Relaxed surfaces of CuPd2Li2In3Ti3 (I-4m2)

Miller indices refer to the conventional cell with roughly a = 4.4 Å, c = 18.6 Å. A slab's termination, or an adsorbate's site, needn't be the most stable one. Unless it was free, the lattice is the bulk crystal's, which may come from another functional.

A (101) slab (3 Cu, 9 In, 6 Li, 6 Pd and 9 Ti atoms), relaxed in r2SCAN with the first 13 atoms held:
33
Lattice="4.3687 0 0 -2.1844 9.7628 0 0 0 27.1013" pbc="T T F"
Li 2.184 4.753 11.235
Ti 0 6.376 11.608
Cu 2.184 7.808 11.937
In 0 9.243 12.266
Li 0 1.1 12.638
Ti 2.184 2.682 13.001
Pd 0 4.27 13.366
In 2.184 5.884 13.736
Ti 2.184 8.751 14.395
Pd 2.184 0.605 14.766
In 0 2.193 15.13
Li 2.184 3.775 15.493
Ti 0 5.398 15.866
Li 0 2.63 6.999
In 2.184 0.946 7.814
Cu 2.184 9.067 7.879
Ti 2.184 3.638 8.871
Pd 0 5.163 9.224
In 2.184 6.679 9.212
Ti 0 8.34 9.353
Ti 0 0.164 10.1
Pd 2.184 1.587 10.544
In 0 3.132 10.876
Cu 2.184 6.821 16.166
In 0 8.23 16.418
Li 0 0.114 16.81
Ti 2.184 1.715 17.393
Pd 0 3.232 17.647
In 2.184 4.948 18.058
Ti 2.184 7.793 18.531
Pd 0 9.308 18.83
In 0 1.007 19.357
Li 2.184 2.928 19.971

A (112) slab (8 Cu, 24 In, 16 Li, 16 Pd and 24 Ti atoms), relaxed in r2SCAN:
88
Lattice="10.0042 0 0 0 12.3566 0 0 0 26.4528" pbc="T T F"
Li 0.517 6.203 6.799
Cu 9.719 0.181 7.608
Li 4.055 11.623 7.606
Li 5.527 3.53 7.733
Li 8.475 10.212 7.695
In 3.354 6.095 7.918
In 7.773 1.838 8.165
In 8.188 7.483 8.273
Pd 3.009 3.234 8.495
Pd 3.073 8.955 8.468
Ti 8.186 4.656 8.703
In 1.137 10.678 8.979
Ti 6.057 9.177 9.097
Ti 1.105 1.487 9.283
In 0.89 4.604 9.276
Pd 6.075 5.959 9.347
Ti 0.93 7.523 9.288
Pd 6.249 11.949 9.339
Ti 8.944 12.214 9.906
In 4.19 1.318 9.985
Cu 9.131 9.185 10.208
Ti 4.066 10.607 10.243
Cu 9.096 2.873 10.309
Ti 4.171 4.442 10.293
In 4.111 7.501 10.412
Ti 7.105 1.441 11.229
Ti 7.181 7.549 11.159
Li 2.025 9.087 11.208
Pd 2.014 12.242 11.183
Li 2.122 2.98 11.267
Pd 2.052 6.029 11.347
In 7.141 4.395 11.372
In 7.205 10.517 11.437
In 9.967 1.416 12.243
Pd 5.046 2.863 12.229
Ti 9.996 4.52 12.161
In 9.955 7.589 12.213
Ti 0.027 10.643 12.182
Li 5.112 12.205 12.208
Li 5.149 6.01 12.318
Pd 5.099 9.128 12.285
Ti 3.102 1.385 13.17
Cu 8.091 6.026 13.247
In 3.054 10.662 13.168
Cu 8.102 12.204 13.205
In 3.135 4.483 13.284
Ti 3.087 7.563 13.283
Li 1.04 12.189 14.135
In 6.238 1.41 14.24
Pd 1.09 2.95 14.168
Li 1.076 6.026 14.245
In 6.225 7.595 14.209
Pd 1.142 9.041 14.224
Ti 6.162 4.465 14.271
Ti 6.197 10.699 14.292
In 8.988 4.339 15.015
In 9.051 10.573 15.081
Pd 4.137 12.207 15.106
Li 4.164 2.908 15.244
Ti 9.088 7.619 15.224
Li 4.067 9.159 15.186
Ti 9.012 1.371 15.293
Pd 4.174 6.064 15.269
In 2.078 1.323 16.041
Cu 7.096 9.052 16.144
Cu 7.062 3.006 16.244
Ti 2.123 4.429 16.21
Ti 2.018 10.62 16.16
Ti 7.249 6.035 16.547
In 1.999 7.497 16.467
Pd 9.944 5.77 17.114
Pd 0.113 12.137 17.106
Ti 5.258 1.345 17.165
Ti 5.084 7.666 17.17
In 5.299 10.782 17.177
Ti 0.132 2.999 17.355
In 5.052 4.499 17.473
Ti 8.007 10.834 17.75
Pd 3.116 2.777 17.985
Pd 3.18 9.412 17.958
In 8.004 1.305 18.18
In 8.419 8.017 18.288
In 2.835 12.273 18.535
Li 0.662 9.709 18.72
Li 7.718 4.033 18.758
Li 2.134 5.445 18.847
Cu 6.474 6.359 18.845
Li 5.671 0.024 19.653

A (101) slab (6 Cu, 18 In, 12 Li, 12 Pd and 18 Ti atoms), relaxed in r2SCAN with the first 24 atoms held:
66
Lattice="4.3687 0 0 0 19.5256 0 0 0 27.4739" pbc="T T F"
Li 2.184 4.753 11.608
Li 0 14.515 11.608
Ti 0 6.376 11.981
Ti 2.184 16.138 11.981
Cu 2.184 7.808 12.309
Cu 0 17.571 12.309
In 0 9.243 12.639
In 2.184 19.006 12.639
Li 0 1.1 13.011
Li 2.184 10.863 13.011
Ti 2.184 2.682 13.374
Ti 0 12.445 13.374
Pd 0 4.27 13.738
Pd 2.184 14.033 13.738
In 2.184 5.884 14.109
In 0 15.646 14.109
Ti 2.184 8.751 14.767
Ti 0 18.514 14.767
Pd 2.184 0.605 15.138
Pd 0 10.368 15.138
In 0 2.193 15.503
In 2.184 11.956 15.503
Li 2.184 3.775 15.866
Li 0 13.538 15.866
Li 0 15.644 7.302
Li 0 2.679 7.355
Li 2.184 12.494 7.408
In 2.184 0.956 8.131
In 0 10.706 8.194
Cu 0 18.811 8.238
Cu 2.184 9.072 8.262
Ti 2.184 3.634 9.241
Ti 0 13.399 9.214
Pd 2.184 14.872 9.335
Pd 0 5.16 9.593
In 2.184 6.679 9.58
Ti 0 8.341 9.743
Ti 2.184 18.133 9.654
In 0 16.477 9.853
Ti 0 0.166 10.474
Ti 2.184 9.959 10.469
Pd 2.184 1.577 10.9
Pd 0 11.375 10.934
In 0 3.13 11.249
In 2.184 12.959 11.221
Ti 0 5.369 16.255
Ti 2.184 15.13 16.28
Cu 2.184 6.805 16.542
Cu 0 16.557 16.552
In 0 8.221 16.782
In 2.184 17.98 16.784
Li 0 0.109 17.184
Li 2.184 9.912 17.194
Ti 2.184 1.71 17.772
Ti 0 11.544 17.874
Pd 0 3.22 18.026
Pd 2.184 13.009 17.961
In 2.184 4.939 18.435
In 0 14.63 18.503
Ti 2.184 7.802 18.909
Ti 0 17.533 18.889
Pd 0 9.311 19.187
Pd 2.184 19.063 19.194
In 0 0.991 19.733
In 2.184 10.808 19.767
Li 2.184 2.911 20.359

A (103) slab (3 Cu, 9 In, 6 Li, 6 Pd and 9 Ti atoms), relaxed in r2SCAN with the first 11 atoms held:
33
Lattice="4.3687 0 0 -2.1844 11.5535 0 0 0 24.6816" pbc="T T F"
Ti 2.184 11.525 10.948
Ti 2.184 3.918 11.014
Ti 0 7.865 11.08
Pd 2.184 1.337 11.889
Pd 0 5.26 11.938
Cu 2.184 9.076 11.914
In 0 10.289 12.749
In 0 2.679 12.813
In 2.184 6.624 12.877
Li 0 0.104 13.692
Li 2.184 4.016 13.734
Ti 0 2.557 7.514
Ti 2.184 6.445 7.558
Ti 0 10.263 7.762
Cu 0 0.023 8.267
Pd 2.184 3.817 8.253
Pd 0 7.718 8.335
In 2.184 1.231 9.145
In 0 5.147 9.152
In 2.184 9.085 9.257
Li 0 2.58 10.171
Li 2.184 6.472 10.205
Ti 2.184 9.067 14.586
Ti 2.184 1.43 14.705
Ti 0 5.325 14.679
Cu 2.184 6.578 15.473
Pd 0 10.397 15.53
Pd 0 2.746 15.565
In 0 7.776 16.026
In 0 0.17 16.314
In 2.184 4.157 16.334
Li 2.184 9.134 17.353
Li 2.184 1.575 17.487

A (001) slab (2 Cu, 6 In, 4 Li, 4 Pd and 6 Ti atoms), relaxed in r2SCAN with the first 11 atoms held:
22
Lattice="4.3687 0 0 0 4.3687 0 0 0 32.1077" pbc="T T F"
Cu 2.184 2.184 12.108
In 2.184 0 13.58
Ti 0 2.184 13.577
Pd 0 0 15.236
Li 2.184 2.184 15.242
Ti 2.184 0 16.865
In 0 2.184 16.865
Li 0 0 18.488
Pd 2.184 2.184 18.495
In 2.184 0 20.15
Ti 0 2.184 20.153
In 2.184 0 7.218
Ti 0 2.184 7.384
Pd 0 0 8.976
Li 2.184 2.184 8.976
In 0 2.184 10.634
Ti 2.184 0 10.656
Cu 0 0 21.612
Ti 2.184 0 23.072
In 0 2.184 23.113
Pd 2.184 2.184 24.586
Li 0 0 25.277

A (114) slab (8 Cu, 24 In, 16 Li, 16 Pd and 24 Ti atoms), relaxed in r2SCAN with the first 34 atoms held:
88
Lattice="11.7582 0 0 -3.2464 11.9225 0 0 0 25.0636" pbc="T T F"
Pd 5.169 1.407 10.828
Li 4.352 4.387 10.825
Pd 3.546 7.369 10.828
Li 2.729 10.348 10.825
In 2.633 2.318 11.236
Ti 1.821 5.298 11.236
In 1.01 8.279 11.236
Ti 0.198 11.26 11.236
Pd 0.908 0.247 11.644
Li 0.102 3.229 11.648
Pd -0.715 6.209 11.644
Li -1.521 9.191 11.648
In 10.109 1.152 12.038
Ti 9.295 4.132 12.037
In 8.486 7.113 12.038
Ti 7.672 10.093 12.037
Cu 6.889 5.077 12.532
Cu 5.265 11.039 12.532
In 6.103 0.061 13.025
Ti 5.294 3.042 13.027
In 4.479 6.022 13.025
Ti 3.67 9.003 13.027
Li 3.54 0.964 13.416
Pd 2.734 3.946 13.419
Li 1.917 6.925 13.416
Pd 1.111 9.907 13.419
Ti 1.01 1.876 13.827
In 0.198 4.856 13.827
Ti -0.614 7.837 13.827
In -1.425 10.818 13.827
Pd 10.232 2.786 14.235
Li 9.425 5.768 14.239
Pd 8.608 8.747 14.235
Li 7.802 11.729 14.239
Li 6.552 1.749 6.946
In 9.207 1.205 7.489
Li 2.543 0.148 7.643
Cu 8.229 11.893 7.555
Li 6.583 9.242 7.73
Ti 8.556 3.868 8.05
Li 0.94 6.422 7.998
In 7.991 6.561 8.143
Pd 6.065 4.611 8.369
In 3.622 5.832 8.475
Pd 4.454 10.917 8.451
In 1.859 11.778 8.498
Ti 4.359 2.723 8.771
Ti 2.814 8.712 8.77
Pd 0.319 9.551 9.088
Pd 1.842 3.746 9.171
In -2.212 10.467 9.348
Ti 0.133 1.652 9.448
In -0.769 4.612 9.391
Ti -1.498 7.549 9.546
Ti 6.927 11.487 9.625
Cu 9.428 2.471 9.942
Cu 7.811 8.53 9.941
Ti 6.067 6.466 10.337
Ti 7.639 0.583 10.394
In 6.961 3.408 10.513
In 5.325 9.321 10.465
In 7.712 3.566 14.594
In 6.051 9.566 14.555
Ti 8.51 0.731 14.731
Ti 6.902 6.778 14.678
Cu 5.965 1.625 15.129
Cu 4.397 7.512 15.114
Ti 5.246 4.618 15.449
Ti 1.08 11.461 15.505
Ti 2.712 5.565 15.608
In 3.504 2.428 15.716
In 1.943 8.547 15.673
Pd 1.735 0.419 15.933
Pd 0.201 6.406 15.931
Ti 10.196 4.321 16.283
Ti 8.628 10.287 16.299
In 10.931 1.425 16.583
Pd 7.69 5.386 16.606
In 9.479 7.451 16.576
Pd 6.185 11.056 16.705
In 3.532 11.733 16.917
Ti 4.437 9.13 17.016
Li 1.231 3.204 17.131
Li 6.74 2.855 17.333
Li -0.301 9.245 17.301
Cu 3.884 4.32 17.51
In 5.254 6.517 17.566
Li 7.261 8.308 18.137

A (114) slab (8 Cu, 24 In, 16 Li, 16 Pd and 24 Ti atoms), relaxed in r2SCAN with the first 34 atoms held:
88
Lattice="11.7582 0 0 -3.2464 11.9225 0 0 0 25.0636" pbc="T T F"
Pd 5.169 1.407 10.828
Li 4.352 4.387 10.825
Pd 3.546 7.369 10.828
Li 2.729 10.348 10.825
In 2.633 2.318 11.236
Ti 1.821 5.298 11.236
In 1.01 8.279 11.236
Ti 0.198 11.26 11.236
Pd 0.908 0.247 11.644
Li 0.102 3.229 11.648
Pd -0.715 6.209 11.644
Li -1.521 9.191 11.648
In 10.109 1.152 12.038
Ti 9.295 4.132 12.037
In 8.486 7.113 12.038
Ti 7.672 10.093 12.037
Cu 6.889 5.077 12.532
Cu 5.265 11.039 12.532
In 6.103 0.061 13.025
Ti 5.294 3.042 13.027
In 4.479 6.022 13.025
Ti 3.67 9.003 13.027
Li 3.54 0.964 13.416
Pd 2.734 3.946 13.419
Li 1.917 6.925 13.416
Pd 1.111 9.907 13.419
Ti 1.01 1.876 13.827
In 0.198 4.856 13.827
Ti -0.614 7.837 13.827
In -1.425 10.818 13.827
Pd 10.232 2.786 14.235
Li 9.425 5.768 14.239
Pd 8.608 8.747 14.235
Li 7.802 11.729 14.239
Li 6.562 1.72 6.957
In 9.211 1.205 7.498
Cu 8.253 11.92 7.557
Li 2.519 0.272 7.695
Li 6.569 9.237 7.728
Ti 8.556 3.871 8.049
Li 0.936 6.404 7.965
In 7.999 6.57 8.142
Pd 6.062 4.628 8.374
In 3.615 5.832 8.475
Pd 4.445 10.921 8.453
In 1.85 11.772 8.5
Ti 4.354 2.727 8.772
Ti 2.814 8.71 8.765
Pd 0.319 9.549 9.09
Pd 1.845 3.737 9.163
In -2.206 10.474 9.348
In -0.769 4.618 9.386
Ti 0.135 1.66 9.45
Ti -1.49 7.55 9.538
Ti 6.926 11.483 9.619
Cu 9.428 2.477 9.946
Cu 7.815 8.537 9.938
Ti 6.07 6.468 10.336
Ti 7.642 0.58 10.397
In 6.961 3.407 10.51
In 5.325 9.321 10.463
In 7.714 3.567 14.595
In 6.049 9.563 14.557
Ti 8.508 0.73 14.734
Ti 6.897 6.78 14.669
Cu 5.964 1.63 15.128
Cu 4.393 7.515 15.112
Ti 5.251 4.618 15.449
Ti 1.084 11.454 15.519
Ti 2.702 5.564 15.606
In 3.502 2.428 15.715
In 1.94 8.547 15.672
Pd 1.736 0.42 15.935
Pd 0.19 6.405 15.934
Ti 10.188 4.326 16.289
Ti 8.629 10.288 16.3
In 10.937 1.425 16.582
Pd 7.68 5.393 16.606
In 9.472 7.449 16.575
Pd 6.183 11.068 16.698
In 3.532 11.758 16.923
Ti 4.419 9.147 17.015
Li 1.229 3.217 17.132
Li 6.752 2.862 17.331
Li -0.291 9.218 17.305
Cu 3.865 4.326 17.505
In 5.236 6.524 17.556
Li 7.248 8.297 18.122

A (105) slab (4 Cu, 12 In, 8 Li, 8 Pd and 12 Ti atoms), relaxed in r2SCAN with the first 17 atoms held:
44
Lattice="4.3687 0 0 -2.1844 14.4854 0 0 0 26.5696" pbc="T T F"
Cu 0 9.207 11.328
In 0 6.593 11.652
Li 0 3.854 11.834
Ti 0 1.141 12.045
Pd 2.184 12.909 12.251
In 2.184 10.174 12.438
Ti 2.184 4.948 13.09
Pd 2.184 2.211 13.274
In 0 13.979 13.48
Li 0 11.266 13.691
Ti 0 8.525 13.871
Cu 0 5.913 14.197
In 0 3.299 14.522
Li 0 0.56 14.704
Ti 2.184 12.332 14.915
Pd 2.184 9.615 15.121
In 2.184 6.88 15.308
Li 2.184 3.625 7.722
Li 0 6.837 8.195
Ti 2.184 0.704 8.329
In 0 9.493 8.641
Cu 0 12.314 8.676
Pd 0 1.838 9.177
Ti 0 4.414 9.408
Ti 2.184 10.831 9.543
In 2.184 13.606 9.457
Pd 2.184 5.52 10.195
Ti 2.184 8.119 10.212
In 2.184 2.772 10.585
Li 2.184 0.046 10.907
Ti 0 11.835 11.09
Ti 2.184 1.657 15.987
Pd 0 13.428 16.08
In 0 10.732 16.381
Li 0 7.992 16.523
Ti 0 5.223 16.853
Cu 0 2.639 17.022
In 0 0.087 17.241
Pd 2.184 6.356 17.908
Ti 2.184 8.938 17.894
Li 2.184 11.89 17.941
In 2.184 3.683 17.97
Pd 0 9.82 18.907
In 0 7.18 19.246

A (110) slab (4 Cu, 12 In, 8 Li, 8 Pd and 12 Ti atoms), relaxed in r2SCAN with the first 22 atoms held:
44
Lattice="6.1783 0 0 -3.0892 9.5153 0 0 0 25.512" pbc="T T F"
In 1.545 1.473 10.439
Ti 4.634 1.469 10.439
In -1.545 4.758 10.439
Ti 1.545 4.758 10.439
Ti -1.545 8.046 10.439
In 1.545 8.043 10.439
Cu 3.089 0 11.984
Pd 0 3.128 11.984
Li 3.089 3.135 11.984
Li 0 6.381 11.984
Pd 3.089 6.387 11.984
Ti 1.545 1.469 13.528
In 4.634 1.473 13.528
Ti -1.545 4.758 13.528
In 1.545 4.758 13.528
In -1.545 8.043 13.528
Ti 1.545 8.046 13.528
Cu 0 0 15.073
Li 0 3.135 15.073
Pd 3.089 3.128 15.073
Pd 0 6.387 15.073
Li 3.089 6.381 15.073
In 1.545 4.758 7.139
In 4.849 1.692 7.196
In -1.76 7.824 7.196
Ti -1.545 4.758 7.4
Ti 2.098 1.005 7.654
Ti 0.991 8.511 7.654
Li 0.175 3.097 8.826
Li 2.914 6.419 8.826
Cu 0 0 8.878
Pd 3.098 3.204 8.864
Pd -0.009 6.311 8.864
Ti 4.565 1.512 16.569
Ti 1.545 4.758 16.607
Ti -1.476 8.004 16.569
In 1.555 1.475 16.659
In -1.545 4.758 16.684
In 1.535 8.041 16.659
Pd 0.109 3.235 18.018
Pd 2.98 6.28 18.018
Cu 3.089 0 18.063
Li 2.987 3.272 18.775
Li 0.102 6.243 18.775

A (211) slab (6 Cu, 18 In, 12 Li, 12 Pd and 18 Ti atoms), relaxed in r2SCAN with the first 24 atoms held:
66
Lattice="9.7688 0 0 2.9306 9.5653 0 0 0 26.1918" pbc="T T F"
Pd 4.884 3.61 11.068
Ti 9.769 1.961 11.237
In 2.931 8.599 11.538
Pd 7.815 6.953 11.707
Ti 2.931 5.331 11.873
Li 7.815 3.717 12.039
In 2.931 2.064 12.209
Cu 7.815 0.599 12.359
Ti 5.861 8.702 12.509
Li 10.746 7.046 12.679
In 5.861 5.431 12.845
Pd 10.746 3.81 13.011
Ti 5.861 2.16 13.181
In 8.792 8.799 13.481
Pd 3.908 7.152 13.65
Ti 8.792 5.531 13.817
Li 3.908 3.916 13.982
In 8.792 2.263 14.152
Cu 3.908 0.798 14.302
Ti 11.723 8.902 14.453
Li 6.838 7.245 14.623
In 1.954 5.631 14.788
Pd 6.838 4.01 14.955
Ti 1.954 2.36 15.124
Li 6.737 3.409 7.484
Li 8.305 6.713 7.523
In 10.833 7.82 7.474
In 1.292 1.797 8.131
Ti 10.77 4.978 8.124
Pd 5.804 6.346 8.059
Cu 6.071 0.051 8.528
Ti 3.889 8.251 8.545
In 3.873 4.675 8.695
Ti 8.801 0.389 9.012
Pd 8.94 3.412 9.161
Ti 4.016 1.71 9.4
In 6.865 8.375 9.511
Pd 2.075 6.681 9.782
Ti 6.903 5.094 9.876
In 6.809 1.95 10.209
Li 1.958 3.496 10.183
Cu 1.926 0.394 10.37
Ti 9.724 8.419 10.522
Li 4.884 6.762 10.65
In 9.76 5.292 10.882
In 4.885 9.032 15.339
Pd 9.766 7.296 15.605
Ti 4.936 5.711 15.847
Li 9.726 4.084 15.972
Cu 9.751 0.964 16.237
In 4.792 2.525 16.187
Li 2.909 7.468 16.392
Ti 7.918 9.052 16.378
Ti 7.71 2.449 16.908
Pd 2.914 4.416 16.928
In 7.747 5.859 16.867
Pd 5.821 7.685 17.451
In 10.793 9.009 17.574
Ti 10.685 5.856 17.725
Cu 5.908 1.103 18.084
In 1.21 2.633 18.12
Ti 3.997 9.378 18.17
Li 5.686 4.181 18.451
Pd 8.724 4.038 18.557
In 3.634 6.496 18.669
Li 7.841 8.049 19.12

A (116) slab (5 Cu, 15 In, 10 Li, 10 Pd and 15 Ti atoms), relaxed in r2SCAN:
55
Lattice="6.1783 0 0 0 13.2826 0 0 0 23.7144" pbc="T T F"
Li 3.424 4.401 6.254
Li 3.364 9.018 6.34
In 4.613 2.069 7.269
In 4.58 6.707 7.251
Pd 0.03 4.401 7.411
Ti 1.595 2.118 7.532
Ti 1.571 6.744 7.549
In 4.573 11.255 7.491
Pd 0.01 8.933 7.56
Cu 0.045 0.053 7.658
Ti 1.402 11.172 7.775
Ti 4.561 4.491 9.391
Pd 3.073 2.236 9.63
Li 6.09 2.262 9.623
In 1.563 4.483 9.555
Pd 3.061 6.738 9.639
Li 6.063 6.731 9.641
Ti 4.577 9.031 9.593
Ti 4.623 13.234 9.635
Cu 3.053 11.16 9.715
In 1.534 0.004 9.758
In 1.564 8.996 9.751
Li 3.147 4.592 11.736
Pd 6.129 4.588 11.737
Ti 1.499 11.104 11.827
In 4.61 11.055 11.807
Ti 1.519 2.331 11.857
In 4.631 2.331 11.857
Ti 1.499 6.839 11.888
In 4.61 6.889 11.908
Cu 6.156 8.972 11.857
Li 3.147 0.069 11.978
Pd 6.129 0.073 11.977
In 1.534 4.657 13.956
Cu 3.053 6.784 14
In 1.564 8.948 13.964
Pd 3.073 2.425 14.084
Li 6.09 2.4 14.092
Ti 4.623 4.709 14.08
Ti 4.577 8.913 14.121
Pd 3.061 11.206 14.076
Li 6.063 11.213 14.073
In 1.563 0.178 14.16
Ti 4.561 0.17 14.323
Ti 1.402 6.772 15.939
Cu 0.045 4.608 16.057
Ti 1.595 2.544 16.182
In 4.573 6.689 16.223
Pd 0.01 9.011 16.155
Ti 1.571 11.199 16.165
Pd 0.03 0.26 16.303
In 4.613 2.592 16.445
In 4.58 11.237 16.463
Li 3.364 8.925 17.374
Li 3.424 0.26 17.461

A (107) slab (5 Cu, 15 In, 10 Li, 10 Pd and 15 Ti atoms), relaxed in r2SCAN with the first 19 atoms held:
55
Lattice="4.3687 0 0 -2.1844 18.0095 0 0 0 26.4309" pbc="T T F"
Li 0 11.711 11.259
In 0 14.423 11.483
Pd 0 17.139 11.712
Ti 2.184 1.86 11.966
In 2.184 7.124 12.156
Pd 2.184 9.853 12.407
Ti 2.184 12.568 12.637
Li 2.184 15.281 12.861
In 0 0.004 13.118
Cu 0 2.636 13.214
Ti 0 5.267 13.308
Li 0 8.002 13.567
In 0 10.714 13.791
Pd 0 13.43 14.021
Ti 0 16.16 14.275
In 2.184 3.415 14.464
Pd 2.184 6.144 14.716
Ti 2.184 8.859 14.945
Li 2.184 11.571 15.169
Li 0 4.463 7.684
Pd 2.184 17.085 8.029
Ti 0 1.794 8.248
In 0 7.069 8.281
Li 0 15.443 8.465
Cu 0 9.832 8.776
Ti 0 12.679 8.877
In 2.184 0.122 9.167
Pd 2.184 2.875 9.193
Ti 2.184 8.235 9.402
Ti 2.184 5.46 9.645
In 2.184 10.979 9.761
Pd 2.184 13.711 9.922
Ti 2.184 16.269 10.365
Li 0 0.922 10.703
In 0 3.689 10.73
Cu 0 6.378 10.894
Ti 0 8.995 11.091
In 2.184 14.306 15.361
Cu 2.184 16.936 15.469
Ti 0 1.492 15.72
Li 0 4.325 15.809
In 0 7.102 16.105
Pd 0 9.821 16.296
Ti 0 12.527 16.618
In 0 17.673 16.893
Pd 2.184 2.433 17.002
Ti 2.184 5.091 17.31
In 2.184 10.794 17.621
Cu 2.184 13.374 17.788
Ti 2.184 15.879 17.757
Li 2.184 8.026 17.886
In 0 3.333 18.385
Pd 0 5.921 18.461
Li 0 0.7 18.632
In 0 14.489 18.843

A (114) slab (16 Cu, 48 In, 32 Li, 32 Pd and 48 Ti atoms), relaxed in r2SCAN:
176
Lattice="12.3566 0 0 0 22.6903 0 0 0 25.0636" pbc="T T F"
Li 3.092 18.207 6.907
Li 6.454 6.922 6.971
Cu 12.308 0.069 7.506
In 4.304 20.595 7.522
Cu 6.15 22.41 7.542
In 7.562 9.397 7.603
Li 6.702 2.484 7.664
Li 11.27 8.995 7.698
Li 3.41 13.785 7.739
Li 8.142 20.084 7.691
Li 9.6 13.947 7.811
In 11.022 20.584 7.927
Li 0.263 2.64 8.035
Ti 4.769 9.338 8.048
In 2.002 9.504 8.124
Ti 1.528 20.683 8.079
Pd 3.385 7.128 8.312
Pd 0.264 18.405 8.309
In 7.718 4.894 8.435
In 1.579 5.077 8.438
Pd 9.188 7.198 8.447
In 4.565 16.226 8.37
In 10.758 16.403 8.367
Pd 6.053 18.493 8.426
Ti 4.768 4.984 8.727
Ti 10.904 5.039 8.719
Ti 1.656 16.289 8.726
Ti 7.762 16.337 8.698
Pd 9.489 2.807 9.038
Pd 6.223 14.093 9.037
Pd 0.08 14.159 9.028
Pd 3.156 2.828 9.087
In 10.889 11.919 9.245
In 7.935 0.586 9.315
In 4.626 11.848 9.432
Ti 7.734 11.872 9.43
Ti 10.951 0.481 9.511
In 1.627 0.562 9.473
Ti 4.686 0.583 9.452
Ti 1.605 11.9 9.579
Ti 6.186 21.072 9.64
Ti 9.295 9.718 9.717
Cu 0.012 9.822 9.913
Cu 9.271 21.08 9.893
Cu 6.265 9.773 9.995
Cu 3.198 21.122 9.961
Ti 7.616 7.546 10.335
Ti 1.588 7.588 10.292
Ti 10.814 18.932 10.264
In 11.004 7.61 10.433
Ti 4.555 18.899 10.359
In 7.844 18.917 10.438
In 4.725 7.628 10.515
In 1.651 18.962 10.47
Li 9.261 5.382 10.744
Li 6.103 16.686 10.72
Pd 9.292 16.678 10.744
Li 12.301 16.698 10.726
Pd 6.192 5.341 10.806
Pd 0.067 5.377 10.789
Li 3.097 5.351 10.797
Pd 3.116 16.689 10.804
Ti 7.754 3.135 10.996
Ti 4.577 14.467 11.041
Ti 10.776 14.48 10.978
Ti 1.556 3.162 11.101
In 7.747 14.482 11.139
In 4.746 3.109 11.167
In 10.927 3.171 11.196
In 1.609 14.496 11.157
Pd 6.271 0.9 11.603
Li 0.032 12.331 11.644
Pd 9.261 12.26 11.555
Pd 0.047 0.977 11.748
Li 3.123 0.984 11.729
Li 9.393 0.999 11.677
Pd 3.094 12.314 11.734
Li 6.166 12.332 11.703
In 1.559 10.045 12.005
Ti 4.608 10.104 12.03
Ti 10.847 10.12 12.05
Ti 1.54 21.45 11.987
In 10.867 21.394 11.971
Ti 7.8 21.451 12.018
In 7.711 10.058 12.104
In 4.664 21.398 12.082
Cu 0.003 19.319 12.448
Cu 3.08 7.999 12.501
Cu 9.307 8.004 12.476
Cu 6.242 19.349 12.539
In 7.748 5.945 12.929
Ti 1.527 17.23 12.945
Ti 7.779 17.208 12.941
In 4.669 17.289 12.945
In 1.579 5.95 13.007
Ti 4.634 5.895 13.012
Ti 10.866 5.898 12.972
In 10.829 17.251 12.959
Li 9.247 14.949 13.22
Li 0.063 3.671 13.349
Pd 3.145 3.696 13.29
Li 6.251 3.657 13.265
Pd 0 15.001 13.276
Pd 9.345 3.747 13.375
Li 3.1 15.04 13.361
Pd 6.229 15.066 13.363
In 10.848 12.769 13.696
In 7.852 1.497 13.769
In 1.656 1.533 13.889
Ti 4.655 1.499 13.92
Ti 7.689 12.824 13.904
In 4.673 12.91 13.89
Ti 10.842 1.514 14.013
Ti 1.486 12.868 13.959
Pd 0.051 10.633 14.226
Li 3.024 10.655 14.238
Pd 6.147 10.676 14.217
Pd 3.114 21.99 14.204
Li 6.194 21.952 14.237
Pd 9.357 21.979 14.189
Li 12.338 22.006 14.232
Li 9.183 10.633 14.313
In 1.646 19.727 14.437
In 4.702 8.387 14.505
In 10.933 8.423 14.558
In 7.952 19.729 14.557
Ti 10.86 19.727 14.569
Ti 1.547 8.402 14.717
Ti 7.599 8.456 14.657
Ti 4.573 19.783 14.721
Cu 6.271 6.23 15.045
Cu 3.191 17.569 15.032
Cu 12.344 6.259 15.099
Cu 9.285 17.457 15.085
Ti 10.77 15.246 15.341
Ti 9.263 6.301 15.373
Ti 6.349 17.593 15.354
Ti 7.768 4.071 15.509
Ti 1.662 4.201 15.509
In 4.724 4.082 15.555
Ti 4.744 15.517 15.577
In 1.456 15.611 15.636
In 10.988 4.073 15.692
In 7.785 15.274 15.719
Pd 6.342 1.864 15.884
Pd 9.469 13.089 15.904
Pd 2.961 13.307 15.911
Pd 0.139 1.819 16.007
Ti 10.856 10.979 16.297
Ti 4.691 11.084 16.282
Ti 1.661 22.295 16.286
Ti 7.836 22.366 16.259
In 11.534 17.622 16.546
In 4.65 22.476 16.542
Pd 9.127 8.844 16.571
In 1.494 10.977 16.608
In 7.598 11.16 16.626
Pd 0.104 20.182 16.574
Pd 6.165 20.219 16.552
In 10.782 22.332 16.633
Pd 3.349 8.969 16.679
Ti 4.6 6.682 16.91
Ti 1.869 18.344 16.955
Li 3.268 2.086 17.056
In 1.741 6.794 17.076
Li 0.11 13.394 17.09
Li 9.63 2.106 17.178
Li 9.453 19.711 17.176
Li 11.202 7.17 17.332
Cu 9.186 4.914 17.447
In 4.579 17.955 17.415
Cu 3.024 4.625 17.496
In 7.375 6.762 17.492
Li 6.132 9.156 18.029
Li 8.648 13.595 18.144
Li 3.801 20.495 18.229
